Relaxed structures from a DFT study of the bcc Mo(001) / fcc Rh(001) junction

They can include metastable forms and reference structures, such as a clean host or a free molecule. Learned potentials proposed many of the starting structures, and made any amorphous part.

The stack (Mo70Rh62), relaxed in r2SCAN under constraints:
132
Lattice="9.8267 0 0 0 9.8267 0 0 0 33" pbc="T T F"
Mo 4.913 0 6.5
Mo 1.965 0.983 6.5
Mo 8.844 1.965 6.5
Mo 5.896 2.948 6.5
Mo 2.948 3.931 6.5
Mo 0 4.913 6.5
Mo 6.879 5.896 6.5
Mo 3.931 6.879 6.5
Mo 0.983 7.861 6.5
Mo 7.861 8.844 6.5
Mo 0 0 8.09
Mo 6.879 0.983 8.09
Mo 3.931 1.965 8.09
Mo 0.983 2.948 8.09
Mo 7.861 3.931 8.09
Mo 4.913 4.913 8.09
Mo 1.965 5.896 8.09
Mo 8.844 6.879 8.09
Mo 5.896 7.861 8.09
Mo 2.948 8.844 8.09
Mo 4.913 0 9.68
Mo 1.965 0.983 9.68
Mo 8.844 1.965 9.68
Mo 5.896 2.948 9.68
Mo 2.948 3.931 9.68
Mo 0 4.913 9.68
Mo 6.879 5.896 9.68
Mo 3.931 6.879 9.68
Mo 0.983 7.861 9.68
Mo 7.861 8.844 9.68
Mo 9.821 0.002 11.242
Mo 0.982 2.948 11.249
Mo 1.971 5.894 11.242
Mo 8.841 6.872 11.243
Mo 5.896 7.861 11.249
Mo 2.951 8.85 11.242
Mo 6.873 0.984 11.259
Mo 3.931 1.972 11.259
Mo 7.86 3.924 11.26
Mo 4.919 4.913 11.26
Mo 0.983 7.861 12.835
Mo 4.912 0.016 12.875
Mo 1.96 0.994 12.852
Mo 8.828 1.964 12.875
Mo 5.896 2.949 12.905
Mo 2.964 3.933 12.877
Mo 0.005 4.903 12.854
Mo 6.88 5.88 12.877
Mo 3.942 6.883 12.854
Mo 7.85 8.839 12.854
Mo 0.982 2.948 14.412
Mo 1.992 5.903 14.376
Mo 8.852 6.851 14.378
Mo 5.897 7.861 14.413
Mo 2.941 8.871 14.374
Mo 9.8 9.819 14.374
Mo 6.853 0.984 14.468
Mo 3.931 1.991 14.469
Mo 7.86 3.906 14.473
Mo 4.938 4.913 14.474
Mo 1.866 0.971 15.969
Mo 0.1 4.925 15.975
Mo 3.918 6.981 15.973
Mo 0.984 7.862 15.958
Mo 7.876 8.743 15.975
Mo 4.852 0.074 16.051
Mo 8.769 1.9 16.053
Mo 3.019 3.993 16.06
Mo 6.943 5.823 16.062
Mo 5.893 2.951 16.375
Rh 0.972 2.944 17.383
Rh 2.029 5.951 17.381
Rh 8.904 6.814 17.384
Rh 5.897 7.867 17.384
Rh 2.894 8.908 17.378
Rh 9.768 9.772 17.38
Rh 6.83 0.728 17.46
Rh 3.672 2.009 17.46
Rh 8.12 3.879 17.466
Rh 4.961 5.181 17.466
Rh 5.882 2.967 18.975
Rh 8.189 1.505 19.536
Rh 3.581 4.459 19.544
Rh 7.36 5.284 19.529
Rh 4.403 0.676 19.552
Rh 2.112 2.209 19.633
Rh 9.663 3.755 19.63
Rh 5.11 6.756 19.63
Rh 6.655 9.032 19.632
Rh 1.313 6.008 19.705
Rh 8.906 7.553 19.704
Rh 2.859 8.24 19.712
Rh 0.628 9.785 19.71
Rh 2.527 0.345 21.447
Rh 6.267 1.126 21.397
Rh 0.208 1.866 21.448
Rh 4.029 2.602 21.398
Rh 7.74 3.364 21.392
Rh 1.733 4.101 21.448
Rh 5.504 4.838 21.396
Rh 9.238 5.62 21.442
Rh 3.246 6.337 21.445
Rh 7.001 7.13 21.448
Rh 4.767 8.656 21.45
Rh 8.52 9.453 21.444
Rh 0.968 7.895 21.474
Rh 4.372 0.714 23.314
Rh 8.151 1.47 23.314
Rh 2.104 2.226 23.314
Rh 5.884 2.982 23.314
Rh 9.663 3.738 23.314
Rh 3.616 4.494 23.314
Rh 7.395 5.25 23.314
Rh 1.348 6.006 23.314
Rh 5.128 6.762 23.314
Rh 8.907 7.518 23.314
Rh 2.86 8.273 23.314
Rh 6.64 9.029 23.314
Rh 0.592 9.785 23.314
Rh 2.482 0.337 25.19
Rh 6.262 1.092 25.19
Rh 0.214 1.848 25.19
Rh 3.994 2.604 25.19
Rh 7.773 3.36 25.19
Rh 1.726 4.116 25.19
Rh 5.506 4.872 25.19
Rh 9.285 5.628 25.19
Rh 3.238 6.384 25.19
Rh 7.017 7.14 25.19
Rh 0.97 7.896 25.19
Rh 4.75 8.651 25.19
Rh 8.529 9.407 25.19

The stack (Mo70Rh62), relaxed in r2SCAN under constraints:
132
Lattice="9.8267 0 0 0 9.8267 0 0 0 33" pbc="T T F"
Mo 4.913 0 6.5
Mo 1.965 0.983 6.5
Mo 8.844 1.965 6.5
Mo 5.896 2.948 6.5
Mo 2.948 3.931 6.5
Mo 0 4.913 6.5
Mo 6.879 5.896 6.5
Mo 3.931 6.879 6.5
Mo 0.983 7.861 6.5
Mo 7.861 8.844 6.5
Mo 0 0 8.09
Mo 6.879 0.983 8.09
Mo 3.931 1.965 8.09
Mo 0.983 2.948 8.09
Mo 7.861 3.931 8.09
Mo 4.913 4.913 8.09
Mo 1.965 5.896 8.09
Mo 8.844 6.879 8.09
Mo 5.896 7.861 8.09
Mo 2.948 8.844 8.09
Mo 4.913 0 9.68
Mo 1.965 0.983 9.68
Mo 8.844 1.965 9.68
Mo 5.896 2.948 9.68
Mo 2.948 3.931 9.68
Mo 0 4.913 9.68
Mo 6.879 5.896 9.68
Mo 3.931 6.879 9.68
Mo 0.983 7.861 9.68
Mo 7.861 8.844 9.68
Mo 0 -0.001 11.25
Mo 6.878 0.982 11.249
Mo 7.861 3.931 11.25
Mo 3.93 1.965 11.251
Mo 0.983 2.949 11.25
Mo 4.913 4.913 11.252
Mo 1.965 5.896 11.253
Mo 8.844 6.878 11.252
Mo 5.896 7.86 11.253
Mo 2.949 8.844 11.252
Mo 1.968 0.984 12.867
Mo 8.845 1.967 12.859
Mo 5.893 2.947 12.862
Mo 2.946 3.931 12.869
Mo 0 4.917 12.865
Mo 6.877 5.896 12.87
Mo 3.93 6.876 12.863
Mo 0.984 7.864 12.86
Mo 7.861 8.842 12.868
Mo 4.914 9.822 12.866
Mo 9.825 0.005 14.41
Mo 6.876 0.978 14.403
Mo 3.929 1.969 14.416
Mo 0.983 2.946 14.413
Mo 7.862 3.933 14.404
Mo 4.915 4.907 14.423
Mo 1.959 5.895 14.43
Mo 8.841 6.882 14.421
Mo 5.9 7.855 14.427
Mo 2.956 8.848 14.426
Mo 1.983 0.983 16.044
Mo 8.835 1.95 15.999
Mo 5.901 2.957 16.008
Mo 9.822 4.919 16.026
Mo 3.928 6.836 15.991
Mo 0.989 7.916 15.985
Mo 4.924 9.816 16.03
Mo 2.916 3.938 16.054
Mo 6.896 5.894 16.061
Mo 7.847 8.836 16.05
Rh 0.06 0.013 17.396
Rh 6.889 0.966 17.372
Rh 3.936 1.938 17.37
Rh 0.969 2.984 17.376
Rh 7.84 3.929 17.371
Rh 4.835 4.899 17.413
Rh 8.94 6.918 17.395
Rh 5.812 7.798 17.414
Rh 1.933 6.048 17.464
Rh 2.999 8.731 17.453
Rh 2.919 0.644 19.536
Rh 2.181 4.363 19.512
Rh 3.718 6.677 19.451
Rh 1.371 8.174 19.486
Rh 4.456 2.918 19.626
Rh 6.005 5.167 19.618
Rh 9.733 5.881 19.595
Rh 7.46 7.429 19.552
Rh 5.193 8.984 19.582
Rh 6.698 1.407 19.736
Rh 0.65 2.097 19.661
Rh 8.243 3.627 19.733
Rh 8.927 9.687 19.665
Rh 1.051 0.206 21.424
Rh 4.779 1.003 21.438
Rh 2.557 2.512 21.433
Rh 0.329 4.028 21.437
Rh 4.053 4.812 21.409
Rh 7.857 5.565 21.445
Rh 1.814 6.296 21.377
Rh 5.56 7.054 21.412
Rh 9.36 7.79 21.425
Rh 3.295 8.548 21.381
Rh 7.059 9.289 21.446
Rh 8.611 1.735 21.469
Rh 6.314 3.303 21.46
Rh 2.928 0.623 23.311
Rh 6.708 1.378 23.311
Rh 0.661 2.134 23.311
Rh 4.44 2.89 23.311
Rh 8.22 3.646 23.311
Rh 2.173 4.402 23.311
Rh 5.952 5.158 23.311
Rh 9.732 5.914 23.311
Rh 3.684 6.67 23.311
Rh 7.464 7.426 23.311
Rh 1.417 8.182 23.311
Rh 5.196 8.937 23.311
Rh 8.976 9.693 23.311
Rh 1.039 0.245 25.188
Rh 4.818 1.001 25.188
Rh 8.598 1.756 25.188
Rh 2.551 2.512 25.188
Rh 6.33 3.268 25.188
Rh 0.283 4.024 25.188
Rh 4.062 4.78 25.188
Rh 7.842 5.536 25.188
Rh 1.795 6.292 25.188
Rh 5.574 7.048 25.188
Rh 9.354 7.804 25.188
Rh 3.306 8.559 25.188
Rh 7.086 9.315 25.188

The stack (Mo70Rh63), relaxed in r2SCAN under constraints:
133
Lattice="9.8267 0 0 0 9.8267 0 0 0 33" pbc="T T F"
Mo 4.913 0 6.5
Mo 1.965 0.983 6.5
Mo 8.844 1.965 6.5
Mo 5.896 2.948 6.5
Mo 2.948 3.931 6.5
Mo 0 4.913 6.5
Mo 6.879 5.896 6.5
Mo 3.931 6.879 6.5
Mo 0.983 7.861 6.5
Mo 7.861 8.844 6.5
Mo 0 0 8.09
Mo 6.879 0.983 8.09
Mo 3.931 1.965 8.09
Mo 0.983 2.948 8.09
Mo 7.861 3.931 8.09
Mo 4.913 4.913 8.09
Mo 1.965 5.896 8.09
Mo 8.844 6.879 8.09
Mo 5.896 7.861 8.09
Mo 2.948 8.844 8.09
Mo 4.913 0 9.68
Mo 1.965 0.983 9.68
Mo 8.844 1.965 9.68
Mo 5.896 2.948 9.68
Mo 2.948 3.931 9.68
Mo 0 4.913 9.68
Mo 6.879 5.896 9.68
Mo 3.931 6.879 9.68
Mo 0.983 7.861 9.68
Mo 7.861 8.844 9.68
Mo 9.825 0.001 11.254
Mo 6.879 0.983 11.253
Mo 3.933 1.964 11.254
Mo 0.983 2.95 11.254
Mo 7.863 3.93 11.252
Mo 4.913 4.912 11.252
Mo 1.965 5.896 11.253
Mo 8.844 6.88 11.252
Mo 5.895 7.862 11.252
Mo 2.947 8.842 11.254
Mo 1.965 0.983 12.844
Mo 4.909 0.001 12.873
Mo 8.849 1.964 12.873
Mo 5.902 2.947 12.863
Mo 2.947 3.926 12.871
Mo 0.001 4.918 12.861
Mo 6.878 5.896 12.852
Mo 3.93 6.873 12.861
Mo 0.983 7.866 12.871
Mo 7.856 8.845 12.862
Mo 9.813 -0.001 14.426
Mo 6.879 0.983 14.418
Mo 3.945 1.966 14.426
Mo 0.982 2.962 14.426
Mo 7.877 3.93 14.416
Mo 4.912 4.898 14.416
Mo 1.966 5.896 14.415
Mo 8.845 6.894 14.415
Mo 5.88 7.862 14.416
Mo 2.949 8.83 14.426
Mo 1.965 0.983 15.953
Mo 5.994 2.975 16
Mo 9.8 5.008 15.995
Mo 6.878 5.896 15.987
Mo 3.957 6.785 15.997
Mo 7.765 8.816 15.999
Mo 4.862 0 16.069
Mo 8.896 1.965 16.071
Mo 2.949 3.881 16.065
Mo 0.982 7.91 16.064
Rh 6.879 0.981 17.406
Rh 4.172 2.114 17.441
Rh 0.836 3.194 17.443
Rh 1.965 5.897 17.407
Rh 3.093 8.602 17.443
Rh 9.587 9.672 17.443
Rh 7.839 4.022 17.482
Rh 4.999 4.941 17.483
Rh 8.757 6.851 17.484
Rh 5.92 7.771 17.483
Rh 1.963 0.987 18.322
Rh 6.875 5.9 19.535
Rh 7.628 2.119 19.66
Rh 5.362 3.585 19.666
Rh 9.192 4.389 19.666
Rh 3.091 5.144 19.664
Rh 0.832 6.656 19.663
Rh 4.556 7.412 19.665
Rh 8.387 8.217 19.664
Rh 6.12 9.683 19.661
Rh 9.815 0.624 19.826
Rh 3.934 1.352 19.828
Rh 1.597 2.957 19.829
Rh 2.325 8.842 19.827
Rh 7.251 4.032 21.499
Rh 5.006 5.525 21.499
Rh 8.743 6.276 21.498
Rh 6.499 7.769 21.498
Rh 7.965 0.226 21.57
Rh 1.961 0.986 21.579
Rh 5.785 1.747 21.57
Rh 9.488 2.54 21.571
Rh 3.515 3.286 21.571
Rh 1.201 4.811 21.57
Rh 2.722 6.99 21.571
Rh 0.407 8.515 21.57
Rh 4.261 9.26 21.571
Rh 0.072 0.609 23.431
Rh 3.851 1.365 23.431
Rh 7.631 2.121 23.431
Rh 1.583 2.877 23.431
Rh 5.363 3.633 23.431
Rh 9.142 4.388 23.431
Rh 3.095 5.144 23.431
Rh 6.875 5.9 23.431
Rh 0.827 6.656 23.431
Rh 4.607 7.412 23.431
Rh 8.386 8.168 23.431
Rh 2.339 8.924 23.431
Rh 6.119 9.68 23.431
Rh 8.008 0.231 25.308
Rh 1.961 0.987 25.308
Rh 5.741 1.743 25.308
Rh 9.52 2.499 25.308
Rh 3.473 3.255 25.308
Rh 7.253 4.011 25.308
Rh 1.205 4.766 25.308
Rh 4.985 5.522 25.308
Rh 8.764 6.278 25.308
Rh 2.717 7.034 25.308
Rh 6.497 7.79 25.308
Rh 0.45 8.546 25.308
Rh 4.229 9.302 25.308

The stack (Mo70Rh65), relaxed in r2SCAN under constraints:
135
Lattice="9.8267 0 0 0 9.8267 0 0 0 33" pbc="T T F"
Mo 4.913 0 6.5
Mo 1.965 0.983 6.5
Mo 8.844 1.965 6.5
Mo 5.896 2.948 6.5
Mo 2.948 3.931 6.5
Mo 0 4.913 6.5
Mo 6.879 5.896 6.5
Mo 3.931 6.879 6.5
Mo 0.983 7.861 6.5
Mo 7.861 8.844 6.5
Mo 0 0 8.09
Mo 6.879 0.983 8.09
Mo 3.931 1.965 8.09
Mo 0.983 2.948 8.09
Mo 7.861 3.931 8.09
Mo 4.913 4.913 8.09
Mo 1.965 5.896 8.09
Mo 8.844 6.879 8.09
Mo 5.896 7.861 8.09
Mo 2.948 8.844 8.09
Mo 4.913 0 9.68
Mo 1.965 0.983 9.68
Mo 8.844 1.965 9.68
Mo 5.896 2.948 9.68
Mo 2.948 3.931 9.68
Mo 0 4.913 9.68
Mo 6.879 5.896 9.68
Mo 3.931 6.879 9.68
Mo 0.983 7.861 9.68
Mo 7.861 8.844 9.68
Mo 6.895 0.983 11.276
Mo 3.941 1.966 11.255
Mo 0.984 2.936 11.255
Mo 7.862 3.931 11.251
Mo 4.913 4.924 11.255
Mo 1.955 5.894 11.255
Mo 8.827 6.879 11.276
Mo 5.896 7.878 11.276
Mo 2.948 8.844 11.251
Mo 0 9.81 11.276
Mo 1.975 0.959 12.84
Mo 5.92 2.958 12.84
Mo 2.949 3.93 12.823
Mo 9.805 4.903 12.839
Mo 3.92 6.901 12.839
Mo 4.938 0.023 12.87
Mo 8.866 1.941 12.871
Mo 6.857 5.92 12.87
Mo 0.958 7.839 12.87
Mo 7.861 8.845 12.892
Mo 3.959 2.004 14.405
Mo 1.023 2.919 14.407
Mo 7.864 3.932 14.383
Mo 4.875 4.94 14.406
Mo 1.937 5.855 14.406
Mo 2.948 8.842 14.385
Mo 6.946 1.026 14.475
Mo 8.775 6.838 14.474
Mo 5.851 7.93 14.474
Mo 0.042 9.758 14.474
Mo 2.075 0.826 15.983
Mo 6.062 3.059 15.984
Mo 2.953 3.923 15.953
Mo 9.677 4.808 15.98
Mo 3.817 7.021 15.979
Mo 4.985 0.275 16.061
Mo 9.118 1.891 16.065
Mo 6.606 5.974 16.06
Mo 0.902 7.592 16.061
Mo 7.856 8.848 16.058
Rh 7.282 0.941 17.676
Rh 8.424 6.942 17.682
Rh 5.943 8.285 17.684
Rh 9.767 9.426 17.678
Rh 3.639 0.151 18.101
Rh 1.41 1.75 18.12
Rh 5.132 2.417 18.123
Rh 8.967 3.247 18.095
Rh 6.733 4.645 18.103
Rh 0.741 5.471 18.13
Rh 4.467 6.144 18.134
Rh 2.242 7.743 18.094
Rh 2.937 3.947 18.282
Rh 7.853 8.858 19.764
Rh 5.607 0.497 19.883
Rh 9.318 1.279 19.881
Rh 7.086 2.745 19.925
Rh 8.617 5.143 19.927
Rh 6.387 6.613 19.887
Rh 0.273 7.394 19.883
Rh 4.136 8.094 19.928
Rh 1.741 9.626 19.926
Rh 3.29 2.013 19.99
Rh 1.003 3.592 19.989
Rh 4.871 4.295 19.989
Rh 2.585 5.882 19.99
Rh 3.703 0.14 21.803
Rh 7.475 0.891 21.783
Rh 1.395 1.668 21.814
Rh 5.217 2.401 21.814
Rh 8.958 3.181 21.803
Rh 2.938 3.946 21.819
Rh 6.745 4.709 21.803
Rh 0.66 5.489 21.814
Rh 4.482 6.223 21.814
Rh 8.23 7 21.784
Rh 2.174 7.753 21.803
Rh 5.993 8.483 21.784
Rh 9.711 9.236 21.783
Rh 5.584 0.544 23.675
Rh 9.364 1.3 23.675
Rh 3.316 2.056 23.675
Rh 7.096 2.812 23.675
Rh 1.049 3.568 23.675
Rh 4.828 4.324 23.675
Rh 8.608 5.079 23.675
Rh 2.561 5.835 23.675
Rh 6.34 6.591 23.675
Rh 0.293 7.347 23.675
Rh 4.072 8.103 23.675
Rh 7.852 8.859 23.675
Rh 1.805 9.615 23.675
Rh 3.694 0.166 25.551
Rh 7.474 0.922 25.551
Rh 1.427 1.678 25.551
Rh 5.206 2.434 25.551
Rh 8.986 3.19 25.551
Rh 2.938 3.946 25.551
Rh 6.718 4.701 25.551
Rh 0.671 5.457 25.551
Rh 4.45 6.213 25.551
Rh 8.23 6.969 25.551
Rh 2.183 7.725 25.551
Rh 5.962 8.481 25.551
Rh 9.742 9.237 25.551

The stack (Mo70Rh64), relaxed in r2SCAN under constraints:
134
Lattice="9.8267 0 0 0 9.8267 0 0 0 33" pbc="T T F"
Mo 4.913 0 6.5
Mo 1.965 0.983 6.5
Mo 8.844 1.965 6.5
Mo 5.896 2.948 6.5
Mo 2.948 3.931 6.5
Mo 0 4.913 6.5
Mo 6.879 5.896 6.5
Mo 3.931 6.879 6.5
Mo 0.983 7.861 6.5
Mo 7.861 8.844 6.5
Mo 0 0 8.09
Mo 6.879 0.983 8.09
Mo 3.931 1.965 8.09
Mo 0.983 2.948 8.09
Mo 7.861 3.931 8.09
Mo 4.913 4.913 8.09
Mo 1.965 5.896 8.09
Mo 8.844 6.879 8.09
Mo 5.896 7.861 8.09
Mo 2.948 8.844 8.09
Mo 4.913 0 9.68
Mo 1.965 0.983 9.68
Mo 8.844 1.965 9.68
Mo 5.896 2.948 9.68
Mo 2.948 3.931 9.68
Mo 0 4.913 9.68
Mo 6.879 5.896 9.68
Mo 3.931 6.879 9.68
Mo 0.983 7.861 9.68
Mo 7.861 8.844 9.68
Mo 0.983 2.947 11.246
Mo 1.965 5.897 11.246
Mo 0.001 0 11.256
Mo 6.881 0.985 11.262
Mo 3.934 1.966 11.258
Mo 7.859 3.932 11.26
Mo 4.916 4.912 11.259
Mo 8.84 6.878 11.258
Mo 5.894 7.859 11.262
Mo 2.947 8.844 11.256
Mo 2.954 3.93 12.846
Mo 9.821 4.914 12.846
Mo 4.921 0 12.852
Mo 1.98 0.979 12.862
Mo 8.848 1.967 12.859
Mo 5.899 2.949 12.891
Mo 6.876 5.895 12.891
Mo 3.927 6.877 12.859
Mo 0.968 7.865 12.862
Mo 7.854 8.844 12.852
Mo 6.905 0.995 14.442
Mo 3.949 1.968 14.436
Mo 1.009 2.939 14.377
Mo 7.856 3.933 14.439
Mo 4.919 4.911 14.439
Mo 1.939 5.905 14.377
Mo 8.825 6.876 14.436
Mo 5.87 7.849 14.443
Mo 2.938 8.852 14.424
Mo 0.011 9.819 14.424
Mo 4.977 0.034 15.964
Mo 9.004 2.008 15.954
Mo 2.906 3.951 15.955
Mo 0.041 4.893 15.956
Mo 3.773 6.835 15.954
Mo 7.8 8.809 15.964
Mo 2.039 0.991 16.061
Mo 5.903 2.965 16.136
Mo 6.871 5.879 16.137
Mo 0.909 7.852 16.06
Rh 0.124 0.065 17.455
Rh 7.278 1.366 17.487
Rh 7.997 3.988 17.483
Rh 4.776 4.854 17.483
Rh 5.495 7.475 17.494
Rh 2.824 8.777 17.454
Rh 3.711 2.167 17.551
Rh 1.019 3.074 17.553
Rh 1.929 5.771 17.555
Rh 9.061 6.679 17.55
Rh 5.214 0.152 18.356
Rh 7.556 8.695 18.356
Rh 1.084 1.374 19.722
Rh 2.64 3.681 19.665
Rh 6.385 4.425 19.696
Rh 0.304 5.17 19.665
Rh 1.858 7.478 19.721
Rh 4.889 2.224 19.839
Rh 8.649 2.9 19.758
Rh 4.121 5.953 19.755
Rh 7.882 6.626 19.839
Rh 9.516 8.955 19.855
Rh 3.253 9.724 19.853
Rh 7.176 0.749 19.971
Rh 5.595 8.102 19.974
Rh 2.959 1.815 21.638
Rh 0.728 3.306 21.579
Rh 4.481 4.067 21.639
Rh 8.29 4.784 21.64
Rh 2.217 5.545 21.578
Rh 9.812 7.036 21.638
Rh 5.218 0.291 21.682
Rh 9.083 1.046 21.673
Rh 6.772 2.604 21.675
Rh 5.998 6.246 21.675
Rh 3.687 7.805 21.673
Rh 7.553 8.56 21.682
Rh 1.472 9.339 21.698
Rh 7.141 0.646 23.531
Rh 1.094 1.402 23.531
Rh 4.874 2.158 23.531
Rh 8.653 2.913 23.531
Rh 2.606 3.669 23.531
Rh 6.386 4.425 23.531
Rh 0.338 5.181 23.531
Rh 4.118 5.937 23.531
Rh 7.897 6.693 23.531
Rh 1.85 7.449 23.531
Rh 5.63 8.205 23.531
Rh 9.409 8.961 23.531
Rh 3.362 9.717 23.531
Rh 5.252 0.268 25.408
Rh 9.031 1.024 25.408
Rh 2.984 1.78 25.408
Rh 6.763 2.536 25.408
Rh 0.716 3.291 25.408
Rh 4.496 4.047 25.408
Rh 8.275 4.803 25.408
Rh 2.228 5.559 25.408
Rh 6.008 6.315 25.408
Rh 9.787 7.071 25.408
Rh 3.74 7.827 25.408
Rh 7.519 8.583 25.408
Rh 1.472 9.339 25.408

The stack (Mo70Rh65), relaxed in r2SCAN under constraints:
135
Lattice="9.8267 0 0 0 9.8267 0 0 0 33" pbc="T T F"
Mo 4.913 0 6.5
Mo 1.965 0.983 6.5
Mo 8.844 1.965 6.5
Mo 5.896 2.948 6.5
Mo 2.948 3.931 6.5
Mo 0 4.913 6.5
Mo 6.879 5.896 6.5
Mo 3.931 6.879 6.5
Mo 0.983 7.861 6.5
Mo 7.861 8.844 6.5
Mo 0 0 8.09
Mo 6.879 0.983 8.09
Mo 3.931 1.965 8.09
Mo 0.983 2.948 8.09
Mo 7.861 3.931 8.09
Mo 4.913 4.913 8.09
Mo 1.965 5.896 8.09
Mo 8.844 6.879 8.09
Mo 5.896 7.861 8.09
Mo 2.948 8.844 8.09
Mo 4.913 0 9.68
Mo 1.965 0.983 9.68
Mo 8.844 1.965 9.68
Mo 5.896 2.948 9.68
Mo 2.948 3.931 9.68
Mo 0 4.913 9.68
Mo 6.879 5.896 9.68
Mo 3.931 6.879 9.68
Mo 0.983 7.861 9.68
Mo 7.861 8.844 9.68
Mo 2.949 8.845 11.245
Mo 6.872 0.994 11.27
Mo 3.926 1.977 11.259
Mo 0.971 2.942 11.268
Mo 7.86 3.93 11.281
Mo 4.925 4.921 11.271
Mo 1.97 5.886 11.257
Mo 8.85 6.866 11.272
Mo 5.907 7.866 11.261
Mo 9.816 9.821 11.258
Mo 4.912 0.021 12.833
Mo 1.944 0.982 12.831
Mo 2.948 3.933 12.842
Mo 3.953 6.882 12.833
Mo 0.986 7.839 12.832
Mo 7.862 8.841 12.845
Mo 8.814 1.958 12.877
Mo 5.889 2.975 12.88
Mo 0.003 4.884 12.878
Mo 6.906 5.901 12.881
Mo 6.809 0.996 14.444
Mo 3.882 2 14.417
Mo 0.964 2.881 14.438
Mo 4.932 4.985 14.446
Mo 2.009 5.87 14.41
Mo 8.915 6.853 14.449
Mo 5.93 7.908 14.42
Mo 2.949 8.85 14.379
Mo 9.801 9.781 14.411
Mo 7.858 3.925 14.485
Mo 4.787 0.128 15.964
Mo 1.834 0.871 15.964
Mo 2.949 3.964 15.976
Mo 4.057 7.019 15.969
Mo 1.11 7.74 15.963
Mo 7.892 8.83 15.979
Mo 8.628 1.854 16.06
Mo 5.787 3.145 16.064
Mo 0.094 4.688 16.064
Mo 7.075 5.984 16.061
Rh 7.839 3.923 17.627
Rh 6.389 1.472 17.778
Rh 0.432 2.467 17.806
Rh 5.386 5.355 17.762
Rh 9.273 6.378 17.753
Rh 8.637 0.137 18.087
Rh 4.046 3.1 18.063
Rh 1.782 4.72 18.079
Rh 7 7.696 18.053
Rh 2.596 0.892 18.2
Rh 3.223 6.936 18.182
Rh 1.024 8.521 18.192
Rh 4.795 9.147 18.191
Rh 8.229 2.073 19.834
Rh 5.978 3.512 19.825
Rh 9.671 4.322 19.832
Rh 7.422 5.767 19.821
Rh 2.14 2.815 19.945
Rh 3.694 5.015 19.936
Rh 1.319 6.566 19.945
Rh 5.172 7.238 19.947
Rh 8.923 8.048 19.934
Rh 6.722 9.605 19.939
Rh 0.65 0.595 19.954
Rh 4.503 1.265 19.951
Rh 2.912 8.824 19.985
Rh 7.824 3.919 21.75
Rh 8.583 0.159 21.789
Rh 2.546 0.913 21.806
Rh 6.348 1.668 21.787
Rh 0.248 2.438 21.79
Rh 4.072 3.158 21.79
Rh 1.755 4.676 21.789
Rh 5.577 5.395 21.785
Rh 9.303 6.166 21.787
Rh 3.28 6.914 21.804
Rh 7.066 7.67 21.787
Rh 0.998 8.46 21.804
Rh 4.825 9.195 21.805
Rh 0.644 0.514 23.664
Rh 4.424 1.27 23.664
Rh 8.203 2.026 23.664
Rh 2.156 2.782 23.664
Rh 5.935 3.538 23.664
Rh 9.715 4.294 23.664
Rh 3.668 5.05 23.664
Rh 7.447 5.805 23.664
Rh 1.4 6.561 23.664
Rh 5.18 7.317 23.664
Rh 8.959 8.073 23.664
Rh 2.912 8.829 23.664
Rh 6.691 9.585 23.664
Rh 8.581 0.136 25.541
Rh 2.534 0.892 25.541
Rh 6.313 1.648 25.541
Rh 0.266 2.404 25.541
Rh 4.046 3.16 25.541
Rh 7.825 3.916 25.541
Rh 1.778 4.672 25.541
Rh 5.558 5.428 25.541
Rh 9.337 6.183 25.541
Rh 3.29 6.939 25.541
Rh 7.069 7.695 25.541
Rh 1.022 8.451 25.541
Rh 4.802 9.207 25.541
